Relaxed surfaces of Ca2GeSn3P4 (R-3m)

Miller indices refer to the conventional cell with roughly a = 8.0 Å, c = 25.9 Å. A slab's termination, or an adsorbate's site, needn't be the most stable one. Unless it was free, the lattice is the bulk crystal's, which may come from another functional.

A (0001) slab (8 Ca, 4 Ge, 16 P and 12 Sn atoms), relaxed in r2SCAN:
40
Lattice="7.9909 0 0 -3.9954 6.9203 0 0 0 29.9417" pbc="T T F"
Sn 3.995 0.015 7.474
Sn 2.01 3.453 7.474
Sn 5.981 3.453 7.474
Ge 0 0 7.684
P 0 2.26 8.87
P 3.995 2.307 8.878
P -2.038 5.79 8.87
P 2.038 5.79 8.87
Ca 1.993 1.151 10.685
Ca 5.998 1.151 10.685
Ca 0 4.614 10.681
Ca 3.995 4.619 10.685
P 0 0 12.536
P 3.995 0.056 12.496
P 2.046 3.432 12.496
P 5.945 3.432 12.496
Ge 3.995 2.307 13.654
Sn 0 2.333 13.847
Sn -1.975 5.754 13.847
Sn 1.975 5.754 13.847
Sn 2.02 1.166 16.095
Sn 5.971 1.166 16.095
Sn 3.995 4.588 16.095
Ge 0 4.614 16.288
P 0 0 17.405
P -1.949 3.488 17.445
P 1.949 3.488 17.445
P 0 6.864 17.445
Ca 0 2.301 19.257
Ca 3.995 2.307 19.261
Ca -2.003 5.77 19.257
Ca 2.003 5.77 19.257
P 1.957 1.13 21.072
P 6.034 1.13 21.072
P 0 4.614 21.063
P 3.995 4.66 21.072
Ge 0 0 22.257
Sn -1.985 3.467 22.468
Sn 1.985 3.467 22.468
Sn 0 6.906 22.468

A (10-11) slab (8 Ca, 4 Ge, 16 P and 12 Sn atoms), relaxed in r2SCAN with the first 16 atoms held:
40
Lattice="7.9909 0 0 -3.9954 8.8987 0 0 0 27.9236" pbc="T T F"
P 0 7.706 11.677
P 3.995 7.764 11.719
Ca 1.998 0.897 12.31
Ca 5.993 0.897 12.31
P 3.995 2.928 12.901
P 0 2.987 12.943
Sn -2.02 4.554 13.73
Sn 2.02 4.554 13.73
Ge 3.995 7.226 14.194
Sn 0 7.046 14.268
P -2.046 8.639 14.979
P 2.046 8.639 14.979
Ca 0 1.794 15.652
Ca 3.995 1.794 15.652
P 1.949 3.847 16.324
P 6.042 3.847 16.324
Sn 3.995 4.972 7.939
Ge 0 5.283 7.894
P -1.968 6.701 8.391
P 1.968 6.701 8.391
Ca 0 8.791 9.02
Ca 3.995 8.813 9.051
P 2.052 1.953 9.62
P 5.939 1.953 9.62
Ge 3.995 3.256 10.339
Sn 0 3.508 10.257
Sn -2.004 6.122 10.957
Sn 2.004 6.122 10.957
Ge 0 5.274 17.017
Sn 3.995 5.45 17.027
Sn -2.009 8.13 17.646
Sn 2.009 8.13 17.646
P 3.995 0.757 18.321
P 0 0.748 18.366
Ca 2.002 2.731 18.946
Ca 5.989 2.731 18.946
P 0 4.797 19.416
P 3.995 4.797 19.565
Sn -1.965 6.389 20.166
Sn 1.965 6.389 20.166

A (20-25) slab (16 Ca, 8 Ge, 32 P and 24 Sn atoms), relaxed in r2SCAN:
80
Lattice="7.9909 0 0 -3.9954 20.7001 0 0 0 24.1605" pbc="T T F"
P 3.995 0.05 7.696
Sn 1.996 1.756 7.689
Sn 5.995 1.756 7.689
Sn -1.951 14.962 7.687
Sn 1.951 14.962 7.687
P 0 0.038 7.761
Ge 0 4.766 7.882
P 1.966 6.257 7.922
P 6.025 6.257 7.922
Ca 0 8.413 7.919
P -1.942 10.436 7.877
P 1.942 10.436 7.877
Sn 3.995 12.112 7.939
P 3.995 16.626 7.939
Ca -2.001 18.759 7.882
Ca 2.001 18.759 7.882
Sn 3.995 4.522 8.007
Ca 3.995 8.445 7.959
Ge 0 11.962 8.078
P 0 16.698 8.149
P 2.054 2.234 10.438
P 5.937 2.234 10.438
Sn 3.995 16.801 10.546
Ge 0 16.96 10.538
Ca 3.995 0.043 10.559
Ca 0 0.05 10.597
Sn 2.003 6.468 10.551
Sn 5.988 6.468 10.551
P 0 12.418 10.626
P 3.995 12.445 10.643
Sn 0 3.904 10.652
Ca -1.995 10.335 10.731
Ca 1.995 10.335 10.731
Sn -1.995 14.145 10.704
Sn 1.995 14.145 10.704
Ge 3.995 3.728 10.772
P -1.946 18.51 10.848
P 1.946 18.51 10.848
P 0 8.189 10.858
P 3.995 8.203 10.928
P 3.995 4.075 13.233
P 0 4.089 13.303
P -2.049 14.468 13.312
P 2.049 14.468 13.312
Ca 1.995 1.943 13.429
Ca 5.996 1.943 13.429
Ge 3.995 8.55 13.389
Sn 0 8.374 13.508
Sn -2 18.833 13.456
Sn 2 18.833 13.456
P 0 20.534 13.518
P 3.995 20.56 13.534
Sn 2.003 5.81 13.61
Sn 5.988 5.81 13.61
Ca 0 12.228 13.563
Ca 3.995 12.235 13.602
Ge 3.995 16.018 13.622
Sn 0 16.177 13.614
P 2.054 10.044 13.722
P 5.937 10.044 13.722
P 3.995 16.28 16.011
Ge 0 0.316 16.083
Sn 3.995 0.166 16.222
Ca 3.995 3.833 16.201
Ca 0 3.865 16.241
P 1.966 6.021 16.238
P 6.025 6.021 16.238
Sn 3.995 7.756 16.154
P 0 16.353 16.221
P 1.942 1.842 16.283
P 6.049 1.842 16.283
Ge 0 7.512 16.279
Ca -1.994 14.219 16.278
Ca 1.994 14.219 16.278
P 0 12.24 16.4
Sn -1.996 10.522 16.471
Sn 1.996 10.522 16.471
P 3.995 12.228 16.465
Sn -2.044 18.016 16.473
Sn 2.044 18.016 16.473

A (10-17) slab (16 Ca, 8 Ge, 32 P and 24 Sn atoms), relaxed in r2SCAN with the first 40 atoms held:
80
Lattice="7.9909 0 0 -3.9954 18.2922 0 0 0 29.8238" pbc="T T F"
P 3.995 7.276 11.938
P 0 7.205 11.952
Sn 1.976 0.445 12.405
Sn 6.015 0.445 12.405
Ca 0 12.149 12.482
Ca 3.995 12.149 12.482
Sn 2.02 5.56 12.559
Sn 5.971 5.56 12.559
P 3.995 17.022 13.027
P 0 17.093 13.013
P -2.046 10.256 13.524
P 2.046 10.256 13.524
Sn 0 3.466 14.013
Ge 3.995 8.717 14.021
Ca -1.998 15.203 14.108
Ca 1.998 15.203 14.108
Ge 3.995 3.398 14.195
Sn 0 8.649 14.203
P 2.046 1.858 14.692
P 5.945 1.858 14.692
P 3.995 13.314 15.203
P 0 13.385 15.189
Sn 2.02 6.554 15.657
Sn 5.971 6.554 15.657
Ca 0 18.258 15.734
Ca 3.995 18.258 15.734
Sn -1.976 11.669 15.811
Sn 1.976 11.669 15.811
P 3.995 4.838 16.278
P 0 4.909 16.264
P -1.949 16.365 16.775
P 1.949 16.365 16.775
Sn 3.995 9.575 17.264
Ge 0 14.826 17.272
Ca 1.998 3.02 17.359
Ca 5.993 3.02 17.359
Ge 0 9.506 17.447
Sn 3.995 14.758 17.455
P 1.949 7.967 17.944
P 6.042 7.967 17.944
Sn 3.995 9.458 7.519
Ge 0 9.34 7.708
P 1.946 7.886 8.264
P 6.045 7.886 8.264
Sn -2.01 12.627 9.124
Sn 2.01 12.627 9.124
Ca 3.995 6.164 9.239
Ca 0 6.122 9.251
P 0 10.982 9.831
P 3.995 10.987 9.838
P 1.956 4.154 10.337
P 6.034 4.154 10.337
Sn 0 15.686 10.727
Ca -1.986 9.135 10.787
Ca 1.986 9.135 10.787
Ge 3.995 15.581 10.931
Ge 0 2.797 10.952
Sn 3.995 2.775 11.29
P -2.04 14.051 11.46
P 2.04 14.051 11.46
P 3.995 1.132 18.381
P 0 1.152 18.391
Sn -1.951 12.456 18.872
Sn 1.951 12.456 18.872
Ca 0 6.02 19.067
Ca 3.995 5.99 19.053
Sn -1.986 17.772 19.095
Sn 1.986 17.772 19.095
P 0 10.808 19.47
P 3.995 10.925 19.503
P 1.944 4.109 20
P 6.047 4.109 20
Ge 0 2.584 20.513
Sn 3.995 2.498 20.715
Ca 2.015 8.976 20.656
Ca 5.976 8.976 20.656
P 3.995 7.211 21.595
P 0 7.266 21.621
Sn 1.973 5.655 22.342
Sn 6.018 5.655 22.342

A (10-14) slab (12 Ca, 6 Ge, 24 P and 18 Sn atoms), relaxed in r2SCAN with the first 20 atoms held:
60
Lattice="7.9909 0 0 0 12.6097 0 0 0 28.3059" pbc="T T F"
Sn 1.976 3.804 12.227
Sn 6.015 3.804 12.227
P 0 1.986 12.385
P 3.995 2.058 12.39
Ca 1.998 12.56 12.961
Ca 5.993 12.56 12.961
P 0 10.452 13.532
P 3.995 10.524 13.536
Sn 2.02 8.706 13.695
Sn 5.971 8.706 13.695
Sn 0 6.307 14.559
Ge 3.995 6.195 14.718
P 2.046 4.579 14.801
P 5.945 4.579 14.801
Ca 0 2.482 15.319
Ca 3.995 2.482 15.319
P 2.046 0.385 15.837
P 5.945 0.385 15.837
Ge 3.995 11.379 15.921
Sn 0 11.266 16.079
Sn 1.975 11.285 7.469
Sn 6.016 11.285 7.469
P 0 9.55 7.747
P 3.995 9.596 7.797
Ca 2.012 7.651 8.276
Ca 5.979 7.651 8.276
P 3.995 5.512 8.853
P 0 5.633 9.003
Sn 1.942 3.866 9.058
Sn 6.049 3.866 9.058
Sn 3.995 1.236 9.828
Ge 0 1.128 10.01
P 1.938 12.153 10.128
P 6.053 12.153 10.128
Ca 0 10.086 10.546
Ca 3.995 10.116 10.572
P 1.948 7.964 11.188
P 6.043 7.964 11.188
Ge 0 6.4 11.293
Sn 3.995 6.258 11.352
Sn 1.998 8.807 16.872
Sn 5.993 8.807 16.872
P 3.995 7.029 17
P 0 7.087 17.067
Ca 1.997 4.993 17.714
Ca 5.994 4.993 17.714
P 0 3.018 18.161
P 3.995 2.961 18.17
Sn 1.981 1.251 18.448
Sn 6.01 1.251 18.448
Sn 3.995 11.254 18.863
Ge 0 11.119 19.133
P 1.957 9.647 19.373
P 6.034 9.647 19.373
Ca 3.995 7.476 19.926
Ca 0 7.517 19.968
P 1.953 5.564 20.478
P 6.038 5.564 20.478
Ge 0 4.028 20.642
Sn 3.995 3.858 20.805
